Relaxed point defects in Mg2Zr5O12 (P-1)

Each is one defect in a periodic cell, named by the atoms that it adds and removes. Nearby atoms may have rearranged, and its site needn't be the most stable one. Unless it was free, the lattice is the bulk crystal's, which may come from another functional.

One O vacancy (Mg12O71Zr30, charge +1, atomic moments summing to 0.4 μB), loosely relaxed in r2SCAN:
113
Lattice="-7.0228 6.0983 -0.0098 2.0419 2.3802 -12.0148 -11.1896 -6.0944 0.0055" pbc="T T T"
O -2.606 4.837 -11.553
O -8.665 4.861 -11.582
O -9.776 -2.644 -11.494
O -10.81 3.367 -11.51
O -4.783 3.371 -11.481
Mg -6.634 4.216 -11.466
Mg -0.544 4.18 -11.467
Mg -12.584 4.253 -11.463
Zr -10.813 1.267 -10.958
Zr -5.667 7.365 -10.983
Zr -4.78 1.287 -10.923
O -12.848 1.474 -10.931
O -6.819 1.475 -10.902
O -0.654 1.57 -10.94
O -4.321 -0.562 -10.078
O -10.34 -0.518 -10.01
O -5.23 5.582 -10.042
Zr -9.603 4.307 -9.872
Zr -3.528 4.3 -9.851
Zr -8.673 -1.827 -9.809
O -15.49 2.226 -9.685
O -3.305 2.244 -9.735
O -9.395 2.256 -9.719
O -6.415 -2.213 -9.525
O -7.278 3.858 -9.398
O -1.197 3.853 -9.386
Zr -13.564 1.839 -9.061
Zr -7.513 1.84 -9.024
Zr -1.413 1.837 -9.032
O -13.826 -0.234 -8.598
O -7.78 -0.236 -8.585
O -5.536 1.305 -8.577
O -8.773 5.868 -8.624
O -11.631 1.33 -8.529
O 0.503 1.285 -8.49
Zr -5.415 -0.76 -8.204
Zr -11.483 -0.737 -8.18
Zr -6.33 5.335 -8.181
O -9.694 -1.991 -7.953
O -10.694 4.127 -7.965
O -4.579 4.13 -7.933
Mg -9.527 -3.872 -7.068
O -14.439 1.878 -7.097
O -8.388 1.923 -7.082
O -2.309 1.921 -7.091
Mg -4.411 2.239 -7.101
Mg -10.486 2.256 -7.086
O -6.516 -1.504 -6.623
O -12.575 -1.43 -6.552
Zr -14.581 -0.505 -6.61
Zr -8.513 -0.537 -6.617
Zr -2.468 -0.508 -6.631
O -7.481 4.671 -6.587
O -10.413 0.138 -6.501
O -4.378 0.152 -6.522
O -5.296 6.235 -6.479
O -10.867 -3.876 -5.492
O -8.71 -2.3 -5.46
O -11.822 2.209 -5.511
O -5.759 2.249 -5.536
O -9.682 3.84 -5.46
Zr -13.729 2.876 -5.402
Zr -7.654 2.933 -5.42
Zr -1.582 2.897 -5.385
O -3.575 3.836 -5.422
Mg -11.755 0.131 -4.916
Mg -5.688 0.144 -4.931
O -7.775 0.442 -4.938
O -13.877 0.48 -4.899
O -1.739 0.474 -4.935
Mg -6.649 6.241 -4.925
O -11.568 -1.749 -4.058
O -5.533 -1.747 -4.092
O -6.459 4.361 -4.087
Zr -9.816 -2.959 -3.828
Zr -10.799 3.15 -3.844
Zr -4.716 3.152 -3.839
O -4.552 1.081 -3.506
O -7.465 -3.481 -3.415
O -16.72 1.066 -3.42
O -10.622 1.087 -3.442
O -8.39 2.627 -3.447
O -2.295 2.611 -3.399
Zr -2.629 0.534 -2.993
Zr -14.741 0.553 -2.95
Zr -8.651 0.571 -3.01
O -8.879 -1.437 -2.693
O -14.989 -1.458 -2.584
O -9.87 4.616 -2.622
O -12.863 0.121 -2.279
O -6.778 0.132 -2.29
O -0.729 0.105 -2.295
Zr -6.577 -1.928 -2.157
Zr -7.518 4.149 -2.174
Zr -12.621 -1.935 -2.142
O -11.927 2.898 -1.999
O -5.824 2.884 -1.985
O -10.859 -3.143 -1.9
Zr -10.469 -5.02 -1.137
O -9.377 0.759 -1.069
O -3.324 0.857 -1.097
Zr -11.406 1.108 -1.087
O -15.475 0.998 -1.048
Zr -5.354 1.083 -1.048
Mg -9.499 -1.55 -0.676
O -13.549 -2.509 -0.453
O -7.598 -2.446 -0.469
Mg -15.609 -1.885 -0.55
Mg -3.466 -1.809 -0.539
O -11.416 -0.987 -0.525
O -5.357 -1.025 -0.506
O -8.446 3.601 -0.475
O -6.273 5.086 -0.544

One Mg vacancy (Mg11O72Zr30, charge -1, atomic moments summing to 0.8 μB), relaxed in r2SCAN:
113
Lattice="-7.0228 6.0983 -0.0098 2.0419 2.3802 -12.0148 -11.1896 -6.0944 0.0055" pbc="T T T"
O -2.589 4.844 -11.557
O -8.696 4.882 -11.558
O -9.882 -2.73 -11.491
O -7.723 -1.239 -11.544
O -10.842 3.384 -11.492
O -4.76 3.364 -11.525
Mg -6.607 4.245 -11.483
Mg -0.542 4.216 -11.466
Mg -5.672 -1.86 -11.438
Zr -10.832 1.277 -10.958
Zr -4.748 1.289 -10.969
O -0.758 1.573 -10.961
O -12.854 1.471 -10.928
O -6.775 1.501 -10.942
Zr -5.75 7.382 -10.922
O -10.367 -0.538 -10.097
O -5.24 5.505 -10.112
O -4.311 -0.527 -10.037
Zr -9.63 4.301 -9.87
Zr -3.531 4.309 -9.874
Zr -8.653 -1.81 -9.837
O -15.437 2.248 -9.761
O -9.371 2.251 -9.754
O -3.308 2.256 -9.729
O -6.313 -2.261 -9.389
O -7.29 3.865 -9.447
O -1.18 3.857 -9.365
Zr -7.486 1.834 -9.056
Zr -13.574 1.826 -9.044
Zr -1.404 1.85 -9.023
O -13.867 -0.243 -8.651
O -6.507 7.283 -8.742
O -7.687 -0.226 -8.621
O -11.584 1.311 -8.579
O -8.776 5.859 -8.597
O -5.526 1.353 -8.549
Zr -6.381 5.323 -8.26
Zr -11.399 -0.736 -8.195
Zr -5.413 -0.731 -8.196
O -9.661 -1.777 -7.96
O -10.685 4.109 -7.949
O -4.599 4.185 -7.908
O -8.374 1.886 -7.118
O -2.283 1.955 -7.079
Mg -10.502 2.251 -7.06
Mg -4.388 2.275 -7.085
O -14.258 1.739 -7.043
O -12.594 -1.371 -6.579
O -6.519 -1.445 -6.582
Zr -2.461 -0.579 -6.621
Zr -8.532 -0.502 -6.64
Zr -14.516 -0.445 -6.644
O -7.455 4.591 -6.628
O -10.429 0.207 -6.462
O -4.347 0.151 -6.515
O -5.412 6.12 -6.386
O -11.857 2.249 -5.482
O -5.731 2.241 -5.538
O -9.664 3.753 -5.483
Zr -7.653 2.85 -5.387
Zr -13.779 2.921 -5.425
Zr -1.559 2.969 -5.403
O -3.59 3.866 -5.444
O -10.946 -3.945 -5.315
O -8.68 -2.133 -5.341
Mg -11.765 0.167 -4.914
Mg -5.686 0.15 -4.929
O -13.867 0.418 -4.871
O -1.778 0.355 -4.92
O -7.774 0.55 -4.931
Mg -6.718 6.261 -4.793
O -11.568 -1.707 -4.087
O -5.523 -1.724 -4.076
O -6.482 4.338 -4.089
Zr -9.819 -2.978 -3.851
Zr -4.702 3.163 -3.854
Zr -10.801 3.137 -3.833
O -10.631 1.077 -3.465
O -4.558 1.093 -3.485
O -7.463 -3.483 -3.426
O -16.68 1.043 -3.392
O -8.408 2.627 -3.407
O -2.306 2.62 -3.446
Zr -14.735 0.537 -2.95
Zr -8.684 0.536 -2.985
Zr -2.614 0.545 -2.991
O -14.979 -1.475 -2.609
O -8.894 -1.462 -2.572
O -9.884 4.636 -2.627
O -12.843 0.121 -2.266
O -6.784 0.136 -2.309
O -0.713 0.128 -2.309
Zr -12.605 -1.931 -2.159
Zr -6.586 -1.922 -2.172
Zr -7.514 4.17 -2.152
O -10.919 -3.19 -1.976
O -11.915 2.891 -1.998
O -5.819 2.906 -1.983
Zr -10.441 -5.013 -1.053
O -15.434 0.871 -1.052
O -9.376 0.929 -1.101
O -3.313 0.905 -1.109
Zr -11.408 1.105 -1.06
Zr -5.34 1.098 -1.086
Mg -9.543 -1.867 -0.555
Mg -15.616 -1.847 -0.557
Mg -3.481 -1.826 -0.557
O -13.564 -2.478 -0.484
O -7.483 -2.485 -0.458
O -11.385 -0.995 -0.523
O -5.334 -0.999 -0.548
O -8.478 3.65 -0.463
O -6.285 5.091 -0.541

One Zr vacancy (Mg12O72Zr29, charge -4), loosely relaxed in r2SCAN:
113
Lattice="-7.0228 6.0983 -0.0098 2.0419 2.3802 -12.0148 -11.1896 -6.0944 0.0055" pbc="T T T"
O -2.639 4.903 -11.573
O -9.921 -2.7 -11.481
O -7.668 -1.275 -11.544
O -4.795 3.378 -11.502
Mg -12.697 4.175 -11.451
Mg -6.632 4.26 -11.464
Mg -0.557 4.274 -11.505
O -8.662 4.875 -11.511
O -10.822 3.412 -11.445
Zr -10.814 1.301 -11.009
Zr -5.716 7.417 -11.002
Zr -4.751 1.262 -10.945
O -6.783 1.444 -10.926
O -12.847 1.544 -10.932
O -0.735 1.469 -10.915
O -10.345 -0.488 -10.063
O -5.278 5.574 -10.075
O -4.214 -0.482 -9.951
Zr -8.679 -1.796 -9.922
Zr -3.561 4.317 -9.887
O -15.434 2.262 -9.777
O -3.294 2.271 -9.755
Zr -9.579 4.3 -9.829
O -9.385 2.238 -9.717
O -1.19 3.873 -9.451
O -6.264 -2.241 -9.366
O -7.266 3.826 -9.4
Zr -13.561 1.849 -9.041
Zr -7.505 1.802 -9.026
Zr -1.402 1.873 -9
O -13.891 -0.223 -8.67
O -7.787 -0.268 -8.572
O 0.556 1.329 -8.563
O -8.677 5.871 -8.594
O -11.622 1.313 -8.521
O -5.546 1.317 -8.512
Zr -11.439 -0.75 -8.201
Zr -6.357 5.364 -8.194
Zr -5.373 -0.749 -8.142
O -9.75 -1.993 -7.992
O -4.604 4.126 -7.977
O -10.633 4.128 -7.911
O -14.417 1.852 -7.124
O -2.343 1.905 -7.107
O -8.384 1.993 -7.117
Mg -10.47 2.239 -7.072
Mg -4.387 2.273 -7.055
Mg -9.528 -3.815 -6.97
O -12.625 -1.433 -6.688
Zr -14.582 -0.498 -6.658
Zr -8.527 -0.69 -6.576
Zr -2.418 -0.494 -6.597
O -7.471 4.638 -6.609
O -6.451 -1.421 -6.532
O -10.408 0.13 -6.508
O -4.328 0.156 -6.477
O -5.3 6.22 -6.513
O -11.015 -3.991 -5.709
O -8.646 -2.406 -5.603
O -11.821 2.237 -5.532
O -5.776 2.205 -5.534
O -3.627 3.83 -5.491
Zr -7.665 2.903 -5.391
O -9.662 3.834 -5.427
Zr -13.792 2.873 -5.339
Zr -1.479 2.978 -5.34
O -13.906 0.513 -4.969
Mg -5.712 0.135 -4.926
Mg -11.786 0.197 -4.941
O -7.842 0.433 -4.945
O -1.735 0.387 -4.883
Mg -6.613 6.336 -4.89
O -11.945 -1.593 -4.151
O -5.489 -1.717 -4.057
O -6.49 4.337 -4.122
Zr -10.796 3.132 -3.828
Zr -4.681 3.17 -3.848
O -10.641 1.058 -3.472
O -4.557 1.098 -3.502
O -8.395 2.597 -3.424
O -2.343 2.582 -3.417
O -7.171 -3.537 -3.343
O -16.737 0.788 -3.29
Zr -8.7 0.447 -2.972
Zr -2.63 0.545 -2.986
Zr -14.778 0.594 -2.982
O -14.948 -1.479 -2.644
O -9.862 4.625 -2.638
O -8.691 -1.448 -2.411
O -6.736 0.203 -2.359
Zr -12.568 -1.927 -2.228
O -0.795 0.099 -2.23
O -12.87 0.156 -2.196
Zr -7.524 4.165 -2.191
Zr -6.609 -1.9 -2.145
O -5.815 2.927 -2.001
O -11.8 2.955 -1.93
O -11.032 -3.171 -1.818
Zr -10.421 -4.962 -1.246
O -15.404 0.874 -1.071
O -3.348 0.899 -1.087
O -9.388 0.962 -1.108
Zr -11.421 1.123 -1.066
Zr -5.365 1.124 -1.08
Mg -9.557 -1.932 -0.609
Mg -15.596 -1.782 -0.586
Mg -10.525 4.237 -0.575
O -13.594 -2.424 -0.47
O -11.364 -0.958 -0.488
O -5.346 -0.958 -0.526
O -8.461 3.633 -0.489
O -6.287 5.102 -0.549
O -7.374 -2.547 -0.371

One Zr vacancy (Mg12O72Zr29, charge -3, atomic moments summing to 0.9 μB), loosely relaxed in r2SCAN:
113
Lattice="-7.0228 6.0983 -0.0098 2.0419 2.3802 -12.0148 -11.1896 -6.0944 0.0055" pbc="T T T"
O -7.687 -1.269 -11.566
O -2.635 4.897 -11.569
O -9.912 -2.703 -11.492
O -10.819 3.405 -11.453
O -4.792 3.377 -11.496
Mg -12.694 4.176 -11.456
Mg -6.629 4.257 -11.462
Mg -0.558 4.264 -11.499
O -8.661 4.872 -11.514
Zr -10.817 1.299 -10.999
Zr -5.714 7.413 -10.996
Zr -4.751 1.261 -10.941
O -6.783 1.445 -10.924
O -12.846 1.538 -10.936
O -0.732 1.476 -10.917
O -10.345 -0.496 -10.068
O -5.28 5.575 -10.069
O -4.216 -0.486 -9.952
Zr -8.673 -1.793 -9.915
Zr -3.563 4.317 -9.884
O -15.439 2.263 -9.766
Zr -9.58 4.299 -9.832
O -9.385 2.237 -9.721
O -3.303 2.27 -9.736
O -6.278 -2.236 -9.382
O -7.268 3.828 -9.394
O -1.19 3.868 -9.445
Zr -13.557 1.848 -9.047
Zr -7.505 1.803 -9.025
Zr -1.408 1.867 -9.015
O -13.884 -0.226 -8.669
O -7.79 -0.268 -8.568
O -8.681 5.871 -8.59
O -11.617 1.311 -8.535
O -5.548 1.316 -8.512
O 0.549 1.33 -8.547
Zr -11.442 -0.752 -8.207
Zr -6.36 5.36 -8.192
Zr -5.376 -0.751 -8.147
O -9.752 -1.995 -7.999
O -4.602 4.136 -7.963
O -10.636 4.129 -7.911
O -14.4 1.834 -7.121
O -2.316 1.912 -7.094
O -8.389 1.991 -7.111
Mg -10.473 2.238 -7.083
Mg -4.394 2.273 -7.062
Mg -9.502 -3.818 -7.001
O -12.625 -1.429 -6.671
Zr -14.583 -0.488 -6.663
Zr -8.527 -0.688 -6.579
Zr -2.425 -0.495 -6.599
O -7.469 4.65 -6.595
O -6.452 -1.43 -6.534
O -10.407 0.124 -6.511
O -4.329 0.165 -6.48
O -5.306 6.237 -6.504
O -10.987 -3.957 -5.689
O -8.652 -2.424 -5.617
O -11.815 2.232 -5.532
O -5.778 2.216 -5.531
O -3.618 3.824 -5.486
Zr -7.671 2.904 -5.395
O -9.661 3.853 -5.42
Zr -13.784 2.879 -5.343
Zr -1.544 2.981 -5.335
Mg -11.774 0.195 -4.952
O -13.898 0.499 -4.957
Mg -5.711 0.133 -4.923
O -7.838 0.425 -4.947
O -1.718 0.435 -4.896
Mg -6.62 6.313 -4.891
O -11.922 -1.622 -4.156
O -5.489 -1.725 -4.059
O -6.486 4.35 -4.112
Zr -10.793 3.129 -3.828
Zr -4.698 3.166 -3.846
O -10.64 1.051 -3.47
O -4.551 1.098 -3.509
O -8.397 2.596 -3.429
O -2.353 2.594 -3.41
O -7.18 -3.536 -3.344
O -16.759 0.841 -3.299
Zr -8.692 0.444 -2.973
Zr -2.631 0.541 -2.983
Zr -14.764 0.605 -2.978
O -14.962 -1.463 -2.65
O -9.856 4.625 -2.637
O -8.686 -1.452 -2.42
O -6.73 0.204 -2.358
Zr -12.598 -1.916 -2.207
O -0.79 0.099 -2.236
O -12.871 0.155 -2.211
Zr -7.534 4.16 -2.19
Zr -6.604 -1.894 -2.142
O -5.815 2.927 -1.998
O -11.801 2.948 -1.933
O -11.023 -3.166 -1.848
Zr -10.423 -4.987 -1.207
O -15.411 0.862 -1.07
O -3.344 0.9 -1.092
O -9.385 0.952 -1.104
Zr -11.41 1.124 -1.064
Zr -5.365 1.12 -1.074
Mg -9.535 -1.913 -0.61
Mg -15.603 -1.79 -0.583
Mg -10.523 4.238 -0.572
O -13.595 -2.436 -0.475
O -11.373 -0.978 -0.506
O -5.343 -0.961 -0.522
O -8.458 3.634 -0.482
O -6.287 5.101 -0.547
O -7.378 -2.545 -0.372

One interstitial O atom (Mg12O73Zr30, charge -1, atomic moments summing to 0.9 μB), loosely relaxed in r2SCAN:
115
Lattice="-7.0228 6.0983 -0.0098 2.0419 2.3802 -12.0148 -11.1896 -6.0944 0.0055" pbc="T T T"
O -7.747 -1.242 -11.609
O -8.637 4.889 -11.623
O -2.62 4.914 -11.574
O -9.874 -2.738 -11.52
O -10.809 3.4 -11.523
O -4.73 3.363 -11.469
Mg -12.697 4.165 -11.497
Mg -6.578 4.231 -11.458
Mg -0.53 4.29 -11.479
Zr -4.718 1.234 -10.937
Zr -10.853 1.309 -10.912
O -6.73 1.446 -10.906
O -0.67 1.493 -10.917
O -12.865 1.648 -10.858
Zr -5.652 7.391 -10.939
O -10.472 -0.603 -10.136
O -4.202 -0.544 -9.99
O -5.207 5.575 -10.029
Zr -8.699 -1.772 -9.888
Zr -9.49 4.302 -9.913
Zr -3.5 4.302 -9.858
O -9.316 2.261 -9.829
O -3.305 2.221 -9.697
O -15.427 2.282 -9.669
O -6.453 -2.075 -9.473
O -7.232 3.829 -9.452
O -1.27 3.85 -9.456
Zr -7.463 1.795 -9.029
Zr -1.39 1.835 -9.047
Zr -13.517 1.947 -8.883
O -8.09 -0.155 -8.679
O -11.511 1.265 -8.69
O -8.586 5.863 -8.651
O -13.807 -0.177 -8.563
O -5.567 1.212 -8.486
O 0.563 1.315 -8.534
Zr -11.52 -0.773 -8.225
Zr -6.337 5.326 -8.202
Zr -5.208 -0.887 -8.121
O -4.56 4.081 -7.976
O -10.39 4.172 -7.973
O -9.786 -1.954 -7.935
O -12.567 3.178 -7.393
Mg -9.554 -3.835 -7.096
O -2.239 1.783 -7.084
O -8.454 1.891 -7.104
Mg -4.404 2.204 -7.074
Mg -10.591 2.298 -7.068
O -14.612 1.826 -6.959
O -12.628 -1.611 -6.679
Zr -8.655 -0.36 -6.672
Zr -14.609 -0.584 -6.621
Zr -2.331 -0.496 -6.641
O -7.488 4.553 -6.628
O -6.641 -0.981 -6.501
O -4.259 0.09 -6.475
O -10.601 0.203 -6.489
O -5.352 6.111 -6.482
Zr -6.683 -2.897 -5.577
O -10.819 -3.894 -5.51
O -8.715 -2.146 -5.466
O -5.814 2.178 -5.539
O -3.608 3.646 -5.514
Zr -7.719 2.848 -5.372
Zr -1.554 2.865 -5.394
O -9.718 3.787 -5.44
O -11.924 2.144 -5.274
Mg -5.701 0.185 -4.978
O -13.866 0.129 -4.886
O -1.658 0.441 -4.893
O -7.976 0.619 -4.898
Mg -6.615 6.22 -4.888
Mg -11.801 0.139 -4.815
O -11.548 -1.76 -4.112
O -5.513 -1.679 -4.114
O -6.493 4.32 -4.105
Zr -9.761 -2.962 -3.862
Zr -4.726 3.138 -3.856
Zr -10.785 3.137 -3.783
O -7.452 -3.49 -3.534
O -16.689 1.066 -3.455
O -4.532 1.083 -3.509
O -2.283 2.615 -3.409
O -8.467 2.652 -3.363
O -10.63 1.055 -3.346
Zr -14.716 0.539 -3.041
Zr -2.605 0.552 -2.974
Zr -8.659 0.552 -2.927
O -15.026 -1.478 -2.657
O -8.86 -1.482 -2.607
O -9.893 4.654 -2.57
O -12.844 0.112 -2.314
O -6.759 0.12 -2.305
O -0.707 0.113 -2.292
Zr -12.597 -1.931 -2.162
Zr -6.585 -1.95 -2.185
Zr -7.512 4.16 -2.151
O -10.91 -3.192 -2.011
O -11.946 2.89 -2.004
O -5.876 2.852 -2.019
Zr -10.431 -5.01 -1.104
O -15.433 0.835 -1.116
O -3.304 0.924 -1.085
Zr -11.39 1.076 -1.085
Zr -5.339 1.109 -1.05
O -9.348 0.834 -1.029
O -7.465 -2.517 -0.463
O -13.609 -2.385 -0.478
Mg -9.522 -1.826 -0.542
Mg -3.448 -1.806 -0.541
Mg -15.579 -1.734 -0.512
O -11.383 -1.008 -0.549
O -5.32 -0.999 -0.523
O -6.26 5.095 -0.529
O -8.41 3.621 -0.448

One interstitial Zr atom (Mg12O72Zr31, charge +4), loosely relaxed in r2SCAN:
115
Lattice="-7.0228 6.0983 -0.0098 2.0419 2.3802 -12.0148 -11.1896 -6.0944 0.0055" pbc="T T T"
O -10.846 3.379 -11.583
O -8.679 4.848 -11.591
O -2.607 4.873 -11.563
Mg -5.667 -1.858 -11.487
O -7.753 -1.242 -11.524
O -4.757 3.376 -11.499
Mg -6.612 4.232 -11.465
Mg -0.562 4.224 -11.491
O -9.894 -2.733 -11.417
Zr -10.803 1.336 -11.051
Zr -4.765 1.268 -10.971
O -6.792 1.525 -10.973
O -12.836 1.498 -10.907
O -0.76 1.481 -10.947
Zr -5.754 7.354 -10.911
O -4.309 -0.557 -10.058
O -10.41 -0.504 -10.048
O -5.222 5.549 -10.035
Zr -9.633 4.303 -9.923
Zr -3.566 4.273 -9.899
Zr -8.676 -1.77 -9.841
O -9.424 2.249 -9.76
O -3.372 2.216 -9.709
O -15.534 2.252 -9.556
O -1.288 3.837 -9.513
O -6.382 -2.202 -9.4
O -7.28 3.846 -9.441
Zr -7.513 1.85 -9.14
Zr -1.488 1.778 -9.109
Zr -13.552 1.909 -9.042
O -8.764 5.805 -8.651
O -13.827 -0.224 -8.563
O -7.884 -0.19 -8.649
O 0.456 1.21 -8.64
O -5.595 1.269 -8.567
Zr -11.691 -0.671 -8.472
O -11.658 1.369 -8.457
Zr -5.366 -0.756 -8.215
Zr -6.363 5.268 -8.223
O -9.881 -2.065 -7.913
O -10.687 4.116 -7.948
O -4.592 4.068 -7.938
Mg -9.317 -4.093 -7.544
O -2.396 1.72 -7.13
O -8.345 1.938 -7.097
O -14.391 2.088 -7.079
Mg -4.475 2.18 -7.142
Mg -10.534 2.284 -7.01
O -12.539 -1.706 -6.736
Zr -2.482 -0.583 -6.689
O -6.584 -1.301 -6.568
Zr -14.592 -0.678 -6.604
Zr -8.306 -0.114 -6.632
O -5.226 6.262 -6.614
O -4.375 0.112 -6.499
O -7.449 4.728 -6.538
O -10.396 0.129 -6.437
Zr -10.643 -1.854 -6.01
O -10.887 -3.84 -5.582
O -5.721 2.269 -5.521
O -3.512 3.683 -5.452
O -9.671 3.752 -5.492
Zr -6.696 -3.038 -5.412
O -11.894 2.215 -5.418
Zr -1.788 2.498 -5.389
O -8.748 -2.005 -5.282
Zr -7.615 2.965 -5.33
Mg -6.586 6.193 -5.023
Mg -5.622 0.2 -4.878
O -13.922 0.3 -4.949
O -1.75 0.445 -4.923
O -7.701 0.663 -4.89
Mg -11.975 0.38 -4.468
O -11.412 -1.652 -4.108
O -5.506 -1.688 -4.084
O -6.433 4.363 -4.082
Zr -4.73 3.136 -3.805
Zr -10.758 3.209 -3.807
O -16.652 1.015 -3.571
O -7.462 -3.489 -3.454
Zr -9.598 -3.043 -3.544
O -4.504 1.11 -3.452
O -10.554 1.168 -3.382
O -2.218 2.572 -3.373
O -8.36 2.676 -3.379
Zr -14.759 0.476 -2.984
Zr -2.585 0.53 -2.881
Zr -8.611 0.603 -2.911
O -14.906 -1.51 -2.615
O -9.843 4.633 -2.588
O -8.813 -1.455 -2.51
O -12.777 0.133 -2.472
O -0.674 0.131 -2.261
O -6.727 0.163 -2.31
Zr -12.613 -1.943 -2.176
Zr -6.533 -1.893 -2.124
Zr -7.487 4.175 -2.107
O -10.88 -3.211 -1.969
O -11.901 2.929 -1.997
O -5.788 2.936 -1.963
O -15.476 0.89 -1.12
O -9.339 0.899 -1.073
Zr -11.368 1.126 -1.121
Zr -10.486 -5.05 -0.963
O -3.306 0.856 -1.049
Zr -5.333 1.112 -1.05
O -11.394 -0.979 -0.598
Mg -10.509 4.247 -0.565
O -13.535 -2.471 -0.492
O -7.492 -2.492 -0.459
Mg -15.621 -1.856 -0.529
Mg -9.536 -1.842 -0.531
O -5.342 -0.997 -0.522
O -8.443 3.63 -0.44
O -6.274 5.1 -0.448

One interstitial Zr atom (Mg12O72Zr31, charge +3, atomic moments summing to 0.8 μB), loosely relaxed in r2SCAN:
115
Lattice="-7.0228 6.0983 -0.0098 2.0419 2.3802 -12.0148 -11.1896 -6.0944 0.0055" pbc="T T T"
O -10.844 3.377 -11.564
O -8.678 4.851 -11.587
O -2.606 4.873 -11.562
Mg -5.667 -1.865 -11.48
O -7.742 -1.245 -11.533
O -4.758 3.377 -11.495
Mg -6.61 4.231 -11.466
Mg -0.556 4.23 -11.477
O -9.885 -2.733 -11.431
Zr -10.812 1.318 -11.022
Zr -4.764 1.272 -10.972
O -6.792 1.514 -10.969
O -12.846 1.507 -10.919
O -0.752 1.483 -10.95
Zr -5.743 7.36 -10.923
O -4.295 -0.548 -10.059
O -10.389 -0.512 -10.044
O -5.216 5.554 -10.038
Zr -9.625 4.302 -9.914
Zr -3.55 4.285 -9.89
Zr -8.667 -1.776 -9.846
O -9.407 2.251 -9.762
O -3.355 2.226 -9.721
O -15.517 2.242 -9.571
O -1.259 3.837 -9.49
O -6.362 -2.211 -9.401
O -7.272 3.844 -9.443
Zr -7.507 1.846 -9.126
Zr -1.475 1.789 -9.104
Zr -13.535 1.889 -9.046
O -13.822 -0.225 -8.561
O -7.853 -0.197 -8.646
O 0.468 1.218 -8.642
O -5.577 1.279 -8.573
O -8.751 5.81 -8.646
O -11.632 1.371 -8.491
Zr -11.637 -0.695 -8.389
Zr -5.362 -0.753 -8.216
Zr -6.361 5.274 -8.224
O -9.791 -2.07 -7.911
O -10.677 4.119 -7.947
O -4.593 4.067 -7.945
Mg -9.299 -4.094 -7.547
O -2.384 1.733 -7.129
O -8.347 1.928 -7.098
O -14.377 2.076 -7.082
Mg -4.469 2.187 -7.13
Mg -10.529 2.278 -7.012
O -12.599 -1.73 -6.722
Zr -2.473 -0.567 -6.679
O -6.542 -1.303 -6.569
Zr -14.585 -0.678 -6.603
Zr -8.323 -0.167 -6.629
O -5.227 6.256 -6.619
O -4.363 0.126 -6.501
O -7.449 4.717 -6.544
O -10.408 0.163 -6.436
Zr -10.644 -1.856 -6.009
O -10.877 -3.875 -5.582
O -5.733 2.255 -5.518
O -3.555 3.684 -5.452
O -9.672 3.763 -5.486
Zr -6.704 -3.037 -5.414
O -11.894 2.222 -5.413
Zr -1.773 2.55 -5.391
O -8.689 -1.981 -5.295
Zr -7.624 2.949 -5.34
Mg -6.591 6.202 -5.02
Mg -5.628 0.193 -4.891
O -13.936 0.311 -4.946
O -1.749 0.455 -4.922
O -7.712 0.65 -4.892
Mg -11.992 0.381 -4.467
O -5.506 -1.688 -4.077
O -11.501 -1.645 -4.107
O -6.443 4.361 -4.083
Zr -4.735 3.133 -3.804
Zr -10.76 3.205 -3.808
Zr -9.652 -3.019 -3.628
O -7.466 -3.488 -3.456
O -16.679 1.015 -3.536
O -4.523 1.101 -3.446
O -10.566 1.161 -3.38
O -2.25 2.579 -3.375
O -8.371 2.67 -3.384
Zr -14.777 0.496 -2.981
Zr -2.592 0.535 -2.896
Zr -8.623 0.592 -2.918
O -14.926 -1.501 -2.614
O -9.85 4.635 -2.588
O -8.841 -1.456 -2.532
O -12.793 0.144 -2.455
O -0.691 0.13 -2.259
O -6.744 0.154 -2.299
Zr -12.621 -1.937 -2.17
Zr -6.549 -1.905 -2.131
Zr -7.494 4.178 -2.117
O -10.901 -3.202 -1.973
O -11.906 2.925 -1.994
O -5.802 2.927 -1.962
O -15.465 0.88 -1.108
O -9.346 0.897 -1.071
O -3.306 0.866 -1.052
Zr -11.378 1.12 -1.109
Zr -10.476 -5.032 -0.993
Zr -5.335 1.107 -1.049
O -11.403 -0.979 -0.586
Mg -10.51 4.248 -0.565
O -13.547 -2.468 -0.483
O -7.494 -2.493 -0.459
Mg -15.621 -1.85 -0.536
Mg -9.543 -1.848 -0.544
O -5.341 -0.998 -0.525
O -6.276 5.102 -0.468
O -8.442 3.628 -0.445
